Relaxed point defects in Br2SeS3P2Zn8 (P-4)

Each is one defect in a periodic cell, named by the atoms that it adds and removes. Nearby atoms may have rearranged, and its site needn't be the most stable one. Unless it was free, the lattice is the bulk crystal's, which may come from another functional.

One interstitial P atom (Br8P9S12Se4Zn32, charge +2, atomic moments summing to 0.6 μB), loosely relaxed in r2SCAN:
65
Lattice="11.1398 0 0 0 11.1398 0 0 0 11.1769" pbc="T T T"
Se 8.358 2.836 0.022
Br 5.556 5.558 0.039
Br 5.489 11.115 0.048
Se 2.78 2.793 0.129
Br 11.121 11.129 0.121
Se 2.85 8.382 0.159
Zn 7.032 1.472 1.545
Zn 9.559 4.173 1.645
Zn 1.516 6.955 1.587
Zn 9.493 9.601 1.648
Zn 1.461 1.52 1.714
Zn 4.031 4.124 1.725
Zn 7.043 7.06 1.676
Zn 4.009 9.677 1.868
S 11.01 8.15 2.723
S 5.585 2.783 2.845
P 8.19 11.1 2.765
S 11.083 2.855 2.87
P 2.771 5.601 2.893
P 8.287 5.58 2.887
S 5.544 8.356 2.962
P 2.67 0.072 3.059
Zn 9.64 1.323 3.828
Zn 1.131 9.623 3.849
Zn 4.421 1.255 4.089
Zn 6.798 4.367 4.094
Zn 1.209 4.451 4.057
Zn 4.26 6.795 4.138
Zn 9.737 6.753 4.186
Zn 6.855 9.884 4.168
S 10.773 10.905 5.129
Zn 1.649 0.815 5.268
Br 2.858 2.938 5.544
Br 8.363 2.758 5.617
S 5.564 5.589 5.649
Br 2.715 8.408 5.628
S 5.551 0.011 5.673
S 11.125 5.557 5.677
Br 8.352 8.357 5.653
Zn 9.931 4.175 7.11
Zn 6.827 6.897 7.124
Zn 6.785 1.311 7.188
Zn 1.2 6.874 7.185
Zn 4.325 9.852 7.167
Zn 4.396 4.397 7.256
Zn 10.231 10.199 7.332
P 0.979 0.854 7.72
S 8.403 5.511 8.305
S 8.374 0.045 8.373
P 5.563 2.814 8.385
S 2.787 5.627 8.401
P 0.007 8.394 8.385
P 5.552 8.365 8.374
P 0.149 2.702 8.46
S 2.753 0.049 8.638
Zn 9.604 7.128 9.501
Zn 7.049 4.074 9.565
Zn 7.052 9.615 9.552
Zn 9.629 1.51 9.67
Zn 4.185 1.645 9.739
Zn 1.597 4.087 9.653
Zn 4.119 7.141 9.653
Zn 1.42 9.481 9.783
Br 11.128 5.53 11.12
Se 8.295 8.309 11.167

One interstitial P atom (Br8P9S12Se4Zn32, charge -2, atomic moments summing to 0.5 μB), loosely relaxed in r2SCAN:
65
Lattice="11.1398 0 0 0 11.1398 0 0 0 11.1769" pbc="T T T"
Se 8.234 2.642 0.028
Zn 1.434 1.461 1.455
Zn 4.001 9.536 1.463
Zn 9.452 4.021 1.588
Zn 1.516 6.98 1.562
Zn 7.113 7.022 1.596
Zn 9.535 9.726 1.625
Zn 6.541 1.399 2.07
Zn 3.86 3.662 2.056
S 6.149 3.652 2.411
P 2.721 11.062 2.594
P 8.236 0.024 2.838
P 4.249 1.462 2.813
S 11.078 2.751 2.769
P 2.704 5.502 2.835
P 8.598 5.764 2.805
S 5.529 8.325 2.793
S 0.108 8.508 2.754
Zn 9.785 1.229 4.007
Zn 1.127 4.365 4.029
Zn 4.232 6.747 3.984
Zn 10.056 6.977 3.998
Zn 7.097 4.695 4.14
Zn 6.764 9.913 4.057
Zn 1.334 10.031 4.073
Zn 4.888 2.035 4.917
Br 2.779 8.394 5.547
Br 2.326 2.77 5.637
Br 8.352 2.797 5.577
S 11.086 5.628 5.591
S 5.617 5.706 5.564
Br 8.377 8.34 5.566
S 11.067 11.118 5.557
S 5.646 11.048 5.751
Zn 4.569 3.965 6.736
Zn 9.859 4.319 7.095
Zn 1.293 6.755 7.133
Zn 9.931 9.77 7.082
Zn 1.044 1.253 7.165
Zn 6.776 6.903 7.158
Zn 4.286 9.866 7.178
Zn 6.819 1.124 7.326
S 2.909 5.434 8.122
S 2.699 0.01 8.306
P 11.042 2.822 8.341
S 8.317 5.576 8.322
P 0.027 8.277 8.281
P 5.535 8.371 8.331
P 5.609 2.742 8.377
S 8.453 11.05 8.37
Zn 1.52 4.04 9.392
Zn 4.13 6.954 9.422
Zn 4.032 1.546 9.533
Zn 9.672 7.081 9.53
Zn 1.47 9.547 9.5
Zn 7.037 9.571 9.545
Zn 9.592 1.609 9.58
Zn 7.035 4.045 9.635
Br 5.608 5.691 11.038
Se 2.767 8.202 11.046
Br 5.492 11.002 11.017
Se 2.73 2.847 11.092
Br 11.127 5.541 11.098
Br 11.09 11.082 11.077
Se 8.381 8.359 11.156

One interstitial Zn atom (Br8P8S12Se4Zn33, charge +2), relaxed in r2SCAN:
65
Lattice="11.1398 0 0 0 11.1398 0 0 0 11.1769" pbc="T T T"
Se 2.769 2.766 0.016
Se 2.788 8.342 0.006
Se 8.38 8.333 0.003
Br 0.018 11.13 0.018
Zn 4.162 1.317 1.467
Zn 9.628 4.094 1.623
Zn 4.041 4.247 1.605
Zn 1.528 7.038 1.627
Zn 7.107 7.041 1.624
Zn 9.602 9.657 1.629
Zn 1.368 1.447 1.66
Zn 7.273 1.503 1.684
Zn 3.989 9.483 1.74
S 5.543 2.724 2.804
P 8.386 5.578 2.814
S 0.005 8.346 2.829
P 2.807 0.008 2.876
S 11.117 2.788 2.889
P 2.764 5.592 2.881
S 5.6 8.319 2.89
P 8.383 11.102 2.89
Zn 9.862 1.207 4.091
Zn 1.268 4.354 4.068
Zn 4.301 6.771 4.079
Zn 9.872 6.782 4.071
Zn 1.234 9.826 4.096
Zn 6.878 9.889 4.09
Zn 6.968 4.444 4.151
Zn 4.266 1.211 4.271
Br 2.81 2.79 5.602
Br 8.357 2.772 5.581
S 0.012 5.563 5.599
S 5.583 5.555 5.595
Br 8.397 8.332 5.589
Br 2.806 8.369 5.562
S 0.05 11.134 5.576
S 5.615 11.107 5.629
Zn 1.25 1.264 7.115
Zn 4.381 4.299 7.146
Zn 9.935 4.286 7.13
Zn 6.827 6.832 7.116
Zn 1.221 6.856 7.116
Zn 4.373 9.836 7.141
Zn 9.961 9.855 7.112
Zn 6.813 1.27 7.154
P 0.013 2.753 8.316
P 5.593 2.789 8.339
S 2.815 5.584 8.314
S 8.373 5.55 8.328
P 0.014 8.348 8.337
P 5.591 8.324 8.323
S 2.783 11.1 8.307
S 8.398 11.13 8.309
Zn 4.03 1.554 9.403
Zn 1.409 4.138 9.431
Zn 7.184 9.494 9.427
Zn 9.664 1.538 9.543
Zn 9.675 7.091 9.536
Zn 7.061 4.037 9.552
Zn 4.115 7.11 9.559
Zn 1.472 9.597 9.555
Se 8.387 2.791 11.172
Br 0.046 5.534 11.172
Br 5.58 5.552 11.174
Br 5.598 11.092 11.159

One interstitial Zn atom (Br8P8S12Se4Zn33, charge +1, atomic moments summing to 0.6 μB), loosely relaxed in r2SCAN:
65
Lattice="11.1398 0 0 0 11.1398 0 0 0 11.1769" pbc="T T T"
Se 8.357 2.77 0.01
Br 0.013 5.554 0.002
Br 5.58 5.553 0.008
Se 2.79 8.348 0.006
Br 0.023 11.128 0.024
Zn 4.239 1.289 1.409
Zn 9.597 4.099 1.625
Zn 4.056 4.181 1.633
Zn 1.526 7.039 1.624
Zn 7.13 7.042 1.637
Zn 9.599 9.648 1.632
Zn 1.424 1.456 1.658
Zn 7.169 1.487 1.683
Zn 4.03 9.541 1.694
S 0.006 8.346 2.837
S 5.61 2.826 2.921
S 11.117 2.788 2.869
P 2.77 5.582 2.866
P 8.384 5.581 2.852
S 5.597 8.324 2.877
P 2.795 11.125 2.882
P 8.368 11.116 2.867
Zn 9.854 1.211 4.081
Zn 1.27 4.349 4.063
Zn 6.929 4.407 4.138
Zn 4.297 6.775 4.076
Zn 9.884 6.788 4.066
Zn 1.242 9.845 4.104
Zn 6.863 9.905 4.076
Zn 4.289 1.229 4.204
S 0.023 0.001 5.588
Br 2.801 2.776 5.606
Br 8.37 2.765 5.601
S 0.018 5.565 5.6
S 5.58 5.577 5.607
Br 8.39 8.345 5.584
Br 2.809 8.356 5.585
S 5.6 11.116 5.626
Zn 1.222 1.266 7.133
Zn 4.378 4.304 7.139
Zn 9.918 4.286 7.115
Zn 6.827 6.828 7.117
Zn 1.234 6.861 7.116
Zn 9.955 9.856 7.116
Zn 6.807 1.267 7.161
Zn 4.374 9.843 7.16
P 5.581 2.787 8.343
P 11.13 2.77 8.32
S 8.368 5.547 8.335
S 2.8 5.577 8.311
P 5.595 8.309 8.319
P 0.018 8.352 8.337
S 2.785 11.121 8.321
S 8.405 11.131 8.308
Zn 7.171 9.5 9.441
Zn 4.042 1.561 9.468
Zn 1.412 4.113 9.463
Zn 4.099 7.106 9.547
Zn 9.681 7.087 9.532
Zn 9.665 1.533 9.556
Zn 7.05 4.034 9.56
Zn 1.474 9.608 9.559
Br 5.714 10.952 10.997
Se 2.73 2.821 11.163
Se 8.397 8.316 11.174

Br in place of one S atom (Br9P8S11Se4Zn32, charge +1), relaxed in r2SCAN:
64
Lattice="11.1398 0 0 0 11.1398 0 0 0 11.1769" pbc="T T T"
Br 5.588 5.553 0.007
Zn 1.707 1.282 1.425
Zn 9.415 4.303 1.414
Zn 7.094 1.481 1.627
Zn 4.045 4.091 1.63
Zn 1.541 7.07 1.629
Zn 7.101 7.065 1.635
Zn 9.598 9.642 1.633
Zn 4.034 9.653 1.635
S 5.575 2.787 2.839
Br 11.137 2.777 2.826
P 2.821 5.603 2.817
S 0.002 8.352 2.832
S 5.571 8.358 2.834
P 8.321 11.113 2.818
P 8.335 5.606 2.885
P 2.8 11.111 2.886
Zn 4.306 1.232 4.054
Zn 6.831 4.349 4.053
Zn 4.307 6.822 4.059
Zn 9.874 6.816 4.057
Zn 1.263 9.892 4.057
Zn 6.835 9.892 4.057
Zn 1.455 4.524 4.236
Zn 9.664 1.039 4.271
Br 2.781 2.778 5.583
Br 8.363 2.776 5.597
S 5.567 5.573 5.58
S 11.128 5.593 5.616
Br 2.785 8.34 5.589
Br 8.374 8.342 5.591
S 0.017 11.108 5.62
S 5.571 11.131 5.575
Zn 1.217 1.273 7.148
Zn 6.762 1.261 7.125
Zn 4.353 4.307 7.122
Zn 9.909 4.304 7.149
Zn 6.771 6.853 7.123
Zn 4.35 9.864 7.119
Zn 1.221 6.866 7.153
Zn 9.909 9.846 7.156
P 0.003 2.794 8.321
P 5.57 2.793 8.308
S 2.79 5.571 8.322
S 8.344 5.574 8.321
P 5.566 8.361 8.334
S 2.782 11.131 8.32
S 8.344 11.137 8.318
P 0 8.358 8.357
Zn 4.099 1.534 9.5
Zn 9.659 1.536 9.492
Zn 1.48 4.04 9.518
Zn 7.031 4.042 9.529
Zn 4.1 7.101 9.548
Zn 9.644 7.11 9.533
Zn 1.481 9.607 9.553
Zn 7.038 9.609 9.554
Se 2.816 2.803 11.14
Se 8.342 2.755 11.139
Br 5.567 0.001 11.174
Br 0.008 5.561 11.168
Se 2.795 8.356 11.172
Se 8.357 8.351 11.173
Br 11.136 11.137 11.171

Br in place of one Se atom (Br9P8S12Se3Zn32, charge +1), relaxed in r2SCAN:
64
Lattice="11.1398 0 0 0 11.1398 0 0 0 11.1769" pbc="T T T"
Br 0.027 0.017 0.008
Br 2.796 2.783 -0.001
Br 5.564 5.539 0.008
Se 8.362 8.351 0.001
Zn 7.116 1.472 1.622
Zn 9.595 4.099 1.624
Zn 1.542 7.055 1.622
Zn 4.027 9.663 1.626
Zn 7.113 7.064 1.651
Zn 9.598 9.648 1.651
Zn 1.399 1.384 1.76
Zn 4.179 4.21 1.769
P 8.37 5.581 2.842
S 0.011 8.346 2.836
S 5.56 8.36 2.835
P 8.342 11.13 2.842
P 2.804 -0.001 2.857
S 5.597 2.772 2.858
S 11.113 2.795 2.864
P 2.763 5.582 2.862
Zn 4.295 1.228 4.077
Zn 9.828 1.208 4.07
Zn 1.269 4.346 4.071
Zn 6.88 4.359 4.063
Zn 4.289 6.808 4.061
Zn 9.868 6.8 4.066
Zn 1.277 9.908 4.05
Zn 6.838 9.912 4.057
Br 2.793 2.776 5.582
Br 8.36 2.775 5.587
S 0.002 5.567 5.598
S 5.571 5.565 5.575
Br 2.79 8.347 5.582
Br 8.361 8.344 5.585
S 0.003 11.134 5.576
S 5.575 11.138 5.594
Zn 1.214 1.274 7.1
Zn 6.791 1.276 7.126
Zn 4.344 4.298 7.102
Zn 9.901 4.294 7.121
Zn 6.785 6.839 7.117
Zn 1.199 6.883 7.111
Zn 4.361 9.836 7.108
Zn 9.905 9.874 7.116
S 8.354 0.006 8.334
P 5.57 2.804 8.321
P 11.135 2.77 8.319
S 2.797 5.597 8.303
S 8.344 5.558 8.33
P 5.581 8.349 8.335
P 11.128 8.375 8.335
S 2.771 11.113 8.3
Zn 4.179 1.401 9.412
Zn 1.38 4.177 9.417
Zn 9.656 1.54 9.547
Zn 4.097 7.121 9.548
Zn 9.643 7.114 9.522
Zn 7.053 9.603 9.547
Zn 7.045 4.03 9.555
Zn 1.469 9.603 9.557
Br 5.55 0.012 11.158
Se 8.36 2.783 11.175
Br 0.031 5.547 11.161
Se 2.791 8.356 11.173

Br in place of one P atom (Br9P7S12Se4Zn32, charge +2), loosely relaxed in r2SCAN:
64
Lattice="11.1398 0 0 0 11.1398 0 0 0 11.1769" pbc="T T T"
Se 2.791 8.344 0.001
Se 8.353 8.363 0.001
Zn 7.108 1.475 1.625
Zn 4.031 4.094 1.63
Zn 7.101 7.049 1.627
Zn 4.034 9.666 1.625
Zn 1.534 1.479 1.681
Zn 9.599 4.094 1.689
Zn 1.572 7.074 1.671
Zn 9.568 9.632 1.675
S 5.567 2.777 2.829
S 11.138 2.78 2.84
S 0.001 8.349 2.839
S 5.568 8.354 2.827
P 2.781 11.127 2.847
P 8.343 0.003 2.85
P 2.797 5.567 2.852
P 8.355 5.588 2.853
Zn 4.306 1.197 4.029
Zn 9.856 1.23 4.022
Zn 1.274 4.341 4.008
Zn 6.818 4.372 4.009
Zn 1.276 9.898 4.039
Zn 6.836 9.905 4.043
Zn 4.297 6.81 4.054
Zn 9.857 6.816 4.054
Br 2.753 2.768 5.622
Br 8.404 2.785 5.621
S 0.035 5.565 5.573
S 5.581 5.572 5.574
Br 2.784 8.349 5.586
Br 8.363 8.338 5.587
S 5.569 11.132 5.575
S 11.11 11.133 5.572
Zn 1.465 1.042 6.905
Zn 9.668 4.524 6.903
Zn 6.75 1.263 7.116
Zn 4.393 4.306 7.115
Zn 1.207 6.889 7.105
Zn 6.765 6.866 7.107
Zn 4.37 9.843 7.101
Zn 9.913 9.819 7.099
Br 0.002 2.777 8.328
P 5.569 2.783 8.321
S 2.791 5.588 8.27
P 5.57 8.359 8.334
P 11.135 8.359 8.328
S 8.347 11.111 8.27
S 8.325 5.587 8.371
S 2.812 11.11 8.366
Zn 4.127 1.534 9.55
Zn 4.1 7.118 9.546
Zn 9.65 7.154 9.543
Zn 6.991 4.041 9.563
Zn 1.476 9.56 9.554
Zn 7.033 9.601 9.556
Zn 9.45 1.248 9.776
Zn 1.689 4.327 9.79
Br 0.007 0.007 11.139
Br 11.13 5.545 11.146
Br 5.584 0.004 11.161
Se 2.775 2.746 11.174
Se 8.37 2.825 11.174
Br 5.563 5.554 11.167

Br in place of one Zn atom (Br9P8S12Se4Zn31, charge +1), relaxed in r2SCAN:
64
Lattice="11.1398 0 0 0 11.1398 0 0 0 11.1769" pbc="T T T"
Br 5.595 5.599 0.018
Br 5.582 11.111 0.002
Zn 4.114 9.593 1.541
Zn 9.521 4.174 1.554
Zn 1.535 7.044 1.622
Zn 7.086 7.065 1.611
Zn 9.607 9.715 1.556
Zn 7.139 1.509 1.661
Zn 4.081 4.126 1.665
Br 1.904 1.549 2.042
P 8.367 0.003 2.835
P 2.774 5.57 2.843
S 11.131 8.374 2.802
S 5.591 2.795 2.872
P 8.343 5.621 2.871
S 5.579 8.364 2.871
S 10.873 3.026 3.044
P 3.007 11.018 3.062
Zn 9.785 1.263 4.094
Zn 6.861 4.376 4.083
Zn 1.224 4.454 4.085
Zn 4.275 6.792 4.053
Zn 9.858 6.84 4.075
Zn 1.204 9.858 4.08
Zn 6.896 9.921 4.064
Zn 4.453 1.287 4.217
S 0.006 0.032 5.56
Br 2.796 2.779 5.56
Br 8.294 2.802 5.648
S 5.552 5.581 5.589
S 11.115 5.627 5.631
Br 2.782 8.38 5.552
Br 8.363 8.352 5.592
S 5.652 11.105 5.655
Zn 1.213 1.306 7.114
Zn 4.328 4.311 7.113
Zn 9.913 4.306 7.145
Zn 6.773 6.838 7.132
Zn 4.351 9.837 7.124
Zn 9.934 9.876 7.108
Zn 6.826 1.263 7.185
Zn 1.212 6.847 7.158
P 5.571 2.815 8.31
P 11.129 2.788 8.337
S 2.787 5.58 8.333
S 8.342 5.572 8.33
P 5.568 8.348 8.338
P 11.134 8.36 8.314
S 2.765 11.106 8.28
S 8.372 11.127 8.331
Zn 4.152 1.414 9.415
Zn 1.488 4.015 9.525
Zn 7.043 4.042 9.549
Zn 9.662 7.108 9.524
Zn 7.077 9.573 9.526
Zn 9.684 1.504 9.561
Zn 4.087 7.12 9.552
Zn 1.406 9.64 9.557
Se 3.076 2.863 10.989
Br 11.034 11.058 11.052
Se 8.34 2.783 11.159
Br 0.025 5.545 11.168
Se 8.358 8.328 11.172
Se 2.753 8.378 11.164

Br in place of one Zn atom (Br9P8S12Se4Zn31, charge +3), loosely relaxed in r2SCAN:
64
Lattice="11.1398 0 0 0 11.1398 0 0 0 11.1769" pbc="T T T"
Se 8.442 8.28 0.048
Br 5.617 11.006 0.021
Br 5.642 5.705 0.066
Zn 9.567 4.233 1.334
Zn 4.12 4.035 1.571
Zn 1.528 7.039 1.61
Zn 7.108 7.053 1.619
Zn 4.097 9.539 1.617
Zn 9.646 9.726 1.604
Zn 7.169 1.54 1.692
Br 1.965 1.571 1.957
P 2.77 5.477 2.716
P 8.349 0.003 2.845
S 0 8.349 2.819
S 5.582 2.768 2.858
P 8.432 5.496 2.934
S 5.615 8.319 2.929
S 10.715 3.164 3.029
P 2.98 11.06 3.064
Zn 4.258 6.683 3.977
Zn 9.727 1.312 4.09
Zn 6.874 4.274 4.127
Zn 1.234 4.464 4.054
Zn 9.89 6.84 4.107
Zn 1.185 9.889 4.056
Zn 6.896 9.958 4.13
Zn 4.435 1.292 4.238
Br 2.773 8.328 5.448
S 11.092 0.058 5.518
Br 2.781 2.791 5.576
S 5.559 5.547 5.554
S 11.123 5.601 5.63
Br 8.34 8.332 5.562
S 5.601 11.138 5.728
Br 8.112 2.753 5.837
Zn 4.2 4.436 7.047
Zn 4.332 9.684 7.04
Zn 1.197 1.273 7.072
Zn 9.93 4.271 7.144
Zn 6.78 6.801 7.099
Zn 1.134 6.973 7.069
Zn 9.823 9.948 7.073
Zn 6.596 1.217 7.433
S 2.735 5.759 8.236
S 2.708 10.947 8.153
P 0.013 2.748 8.335
S 8.351 5.549 8.309
P 5.604 8.307 8.33
P 11.04 8.432 8.266
S 8.293 0.018 8.409
P 5.263 3.054 8.611
Zn 1.609 4.041 9.274
Zn 4.132 0.849 9.492
Zn 9.659 7.097 9.486
Zn 9.701 1.493 9.585
Zn 7.037 4.18 9.618
Zn 4.065 7.184 9.552
Zn 7.12 9.472 9.557
Zn 1.332 9.608 9.566
Se 3.648 2.985 10.386
Se 8.293 2.785 11.122
Br 0.083 5.515 11.083
Br 11.023 11.065 11.071
Se 2.735 8.408 11.175

Br in place of one Zn atom (Br9P8S12Se4Zn31, charge -1), loosely relaxed in r2SCAN:
64
Lattice="11.1398 0 0 0 11.1398 0 0 0 11.1769" pbc="T T T"
Se 2.714 2.81 0.004
Se 8.367 8.339 0.004
Br 0.009 11.124 0.026
Se 8.469 2.736 0.093
Zn 3.984 4.137 1.623
Zn 7.1 7.043 1.624
Zn 1.47 7.086 1.602
Zn 4.025 9.735 1.555
Zn 9.574 9.678 1.646
Zn 1.534 1.498 1.686
Zn 7.095 1.54 1.702
Zn 9.689 4.111 1.656
S 5.571 8.456 2.715
P 2.809 0.017 2.847
P 2.709 5.614 2.813
P 8.414 5.589 2.795
P 8.331 0.018 2.857
S 0.005 2.791 2.888
S 5.533 2.84 2.858
S 11.12 8.392 2.855
Zn 4.198 6.962 3.892
Zn 6.822 4.471 3.969
Zn 6.806 9.948 4.046
Zn 1.285 9.951 4.045
Zn 4.226 1.308 4.109
Zn 9.82 1.25 4.072
Zn 1.278 4.368 4.108
Zn 9.844 6.822 4.073
S 5.684 5.962 5.242
Br 2.626 2.726 5.524
S 5.554 0.03 5.604
S 11.12 0.01 5.562
Br 8.317 2.727 5.61
S 11.084 5.57 5.607
Br 2.75 8.4 5.572
Br 8.374 8.404 5.575
Zn 9.972 9.8 7.046
Zn 1.171 1.335 7.071
Br 5.302 3.914 7.091
Zn 9.845 4.269 7.121
Zn 6.666 6.829 7.099
Zn 4.321 9.874 7.121
Zn 6.902 1.05 7.197
Zn 1.186 6.764 7.202
S 2.717 0.007 8.297
P 11.082 2.782 8.343
S 8.278 5.556 8.322
P 11.13 8.335 8.318
P 5.509 8.355 8.349
S 2.694 5.559 8.368
S 8.465 10.987 8.373
P 5.829 2.437 8.679
Zn 1.412 4.093 9.511
Zn 3.947 7.094 9.46
Zn 9.616 7.102 9.49
Zn 1.433 9.599 9.542
Zn 3.954 1.489 9.588
Zn 9.671 1.477 9.557
Zn 7.034 9.534 9.557
Zn 7.163 4.023 9.712
Br 5.592 0.012 11.174
Br 5.574 5.524 11.163
Br 11.09 5.599 11.157
Se 2.761 8.378 11.168

Br in place of one Zn atom (Br9P8S12Se4Zn31, charge -3), loosely relaxed in r2SCAN:
64
Lattice="11.1398 0 0 0 11.1398 0 0 0 11.1769" pbc="T T T"
Se 8.394 8.302 0.011
Br 5.623 11.104 0.038
Br 10.993 5.58 0.135
Se 2.802 8.455 0.064
Br 5.751 5.561 0.504
Zn 1.625 1.524 1.579
Zn 7.108 1.499 1.619
Zn 4.093 4.111 1.644
Zn 9.59 4.113 1.63
Zn 1.53 7.032 1.581
Zn 9.626 9.664 1.604
Zn 4.081 9.74 1.66
Zn 7.193 7.052 1.767
P 8.396 0.023 2.795
S 0.045 2.789 2.775
P 2.764 5.564 2.814
S 0.038 8.384 2.836
S 5.592 8.384 2.817
P 2.833 0.076 2.861
S 5.607 2.773 2.881
P 8.458 5.577 2.935
Zn 9.873 1.292 3.998
Zn 4.358 6.748 3.978
Zn 6.923 9.874 3.969
Zn 1.329 9.953 4.016
Zn 4.296 1.314 4.129
Zn 1.354 4.286 4.066
Zn 6.871 4.423 4.07
Zn 9.928 6.831 4.091
S 5.574 11.007 5.433
S 0.024 0.052 5.505
Br 8.446 2.745 5.547
S 0.024 5.522 5.548
S 5.532 5.549 5.469
Br 2.761 8.337 5.54
Br 8.395 8.395 5.542
Br 2.784 2.806 5.612
Zn 1.253 1.315 7.049
Zn 1.035 6.926 7.023
Zn 9.91 9.951 6.992
Zn 9.938 4.267 7.102
Zn 4.333 9.928 7.064
Zn 6.795 0.743 7.194
Zn 6.472 6.622 7.254
P 5.662 2.426 7.963
P 11.035 8.481 8.236
P 0.015 2.753 8.318
S 8.374 5.529 8.267
P 5.542 8.471 8.304
S 2.737 11.115 8.277
S 8.486 11.032 8.434
Br 4.848 5.117 8.704
S 1.955 6.07 8.849
Zn 7.03 3.75 9.205
Zn 4.195 1.528 9.369
Zn 9.664 7.1 9.444
Zn 3.918 7.237 9.412
Zn 1.538 3.987 9.483
Zn 1.465 9.546 9.496
Zn 9.662 1.574 9.564
Zn 7.058 9.556 9.591
Se 2.912 2.769 11.096
Se 8.32 2.821 11.15
Br 0.046 0.012 11.174

Br in place of one Zn atom (Br9P8S12Se4Zn31, charge +2, atomic moments summing to 0.7 μB), loosely relaxed in r2SCAN:
64
Lattice="11.1398 0 0 0 11.1398 0 0 0 11.1769" pbc="T T T"
Se 8.398 8.306 0.023
Br 5.611 11.009 0.007
Br 5.631 5.719 0.054
Zn 9.551 4.201 1.52
Zn 4.115 4.019 1.594
Zn 1.509 7.023 1.594
Zn 4.09 9.545 1.624
Zn 9.617 9.709 1.592
Zn 7.165 1.543 1.694
Zn 7.12 7.089 1.657
Br 2.138 1.553 1.792
P 2.763 5.478 2.723
S 0.001 8.36 2.81
P 8.324 11.124 2.846
S 5.589 2.77 2.876
P 8.346 5.587 2.906
S 5.59 8.342 2.923
S 10.816 3.023 3.046
P 2.999 11.04 3.037
Zn 1.22 4.425 4.036
Zn 4.268 6.694 3.959
Zn 1.189 9.918 4.039
Zn 9.736 1.262 4.088
Zn 6.881 4.317 4.115
Zn 9.863 6.834 4.075
Zn 6.866 9.944 4.132
Zn 4.433 1.268 4.224
Br 2.774 8.332 5.442
S 11.081 0.027 5.545
Br 2.802 2.782 5.581
S 5.553 5.567 5.556
S 11.113 5.595 5.601
Br 8.344 8.353 5.584
S 5.6 0.009 5.738
Br 8.131 2.764 5.815
Zn 4.214 4.449 7.045
Zn 1.117 6.975 7.045
Zn 4.33 9.689 7.035
Zn 1.187 1.271 7.064
Zn 9.936 4.271 7.134
Zn 6.781 6.812 7.105
Zn 9.823 9.939 7.114
Zn 6.599 1.257 7.428
S 2.728 5.762 8.224
S 2.69 10.937 8.156
P 0.014 2.747 8.336
S 8.356 5.552 8.303
P 5.594 8.316 8.321
P 11.035 8.405 8.291
S 8.29 0.051 8.414
P 5.302 3.073 8.581
Zn 1.605 4.048 9.274
Zn 4.074 0.826 9.532
Zn 9.653 7.084 9.519
Zn 7.121 9.49 9.527
Zn 9.694 1.523 9.614
Zn 7.049 4.195 9.632
Zn 4.081 7.171 9.557
Zn 1.32 9.59 9.586
Se 3.695 2.997 10.342
Br 0.074 5.487 11.112
Br 11.016 11.068 11.085
Se 8.307 2.815 11.158
Se 2.741 8.394 11.173

Br in place of one Zn atom (Br9P8S12Se4Zn31, charge -2, atomic moments summing to 0.6 μB), relaxed in r2SCAN:
64
Lattice="11.1398 0 0 0 11.1398 0 0 0 11.1769" pbc="T T T"
Se 2.841 8.402 0.015
Br 0.037 11.124 0.005
Se 8.5 2.756 0.094
Br 11.004 5.592 0.112
Br 5.615 11.062 0.057
Br 5.713 5.543 0.189
Zn 1.595 1.488 1.613
Zn 7.128 1.482 1.639
Zn 4.054 4.122 1.605
Zn 7.174 7.049 1.636
Zn 1.527 7.051 1.556
Zn 4.052 9.703 1.634
Zn 9.607 9.663 1.627
Zn 9.716 4.109 1.698
P 8.382 0.01 2.842
S 5.58 2.777 2.804
P 2.769 5.591 2.795
P 8.443 5.591 2.836
S 0.023 8.367 2.829
S 5.624 8.404 2.78
P 2.807 0.023 2.853
S 0.097 2.786 2.875
Zn 6.846 4.436 3.926
Zn 4.358 6.806 3.914
Zn 9.888 1.257 4.014
Zn 1.305 9.921 4.032
Zn 6.901 9.892 4.042
Zn 4.24 1.317 4.071
Zn 1.408 4.319 4.126
Zn 9.867 6.836 4.077
S 5.572 5.581 5.338
S 0.025 0.039 5.527
Br 2.787 8.341 5.545
S 5.555 11.122 5.507
Br 8.364 2.761 5.556
S 11.133 5.542 5.556
Br 8.38 8.381 5.569
Br 2.853 2.799 5.661
Zn 6.836 1.181 6.979
Zn 1.26 1.322 7.046
Zn 1.018 6.964 7.029
Zn 9.873 9.974 7.027
Zn 9.934 4.291 7.142
Zn 4.367 9.865 7.094
Zn 6.49 6.56 7.168
P 11.131 2.736 8.311
Br 4.725 4.773 8.262
S 8.356 5.55 8.32
P 5.546 8.339 8.3
P 11.038 8.519 8.254
S 2.777 11.125 8.281
S 8.357 11.117 8.318
P 5.929 2.348 8.641
S 1.97 6.06 8.833
Zn 3.963 7.049 9.359
Zn 9.658 1.502 9.535
Zn 1.461 4.008 9.492
Zn 9.671 7.151 9.467
Zn 1.483 9.551 9.523
Zn 7.036 9.57 9.502
Zn 4.084 1.447 9.554
Zn 7.166 4 9.633
Se 2.812 2.791 11.127
Se 8.381 8.372 11.147
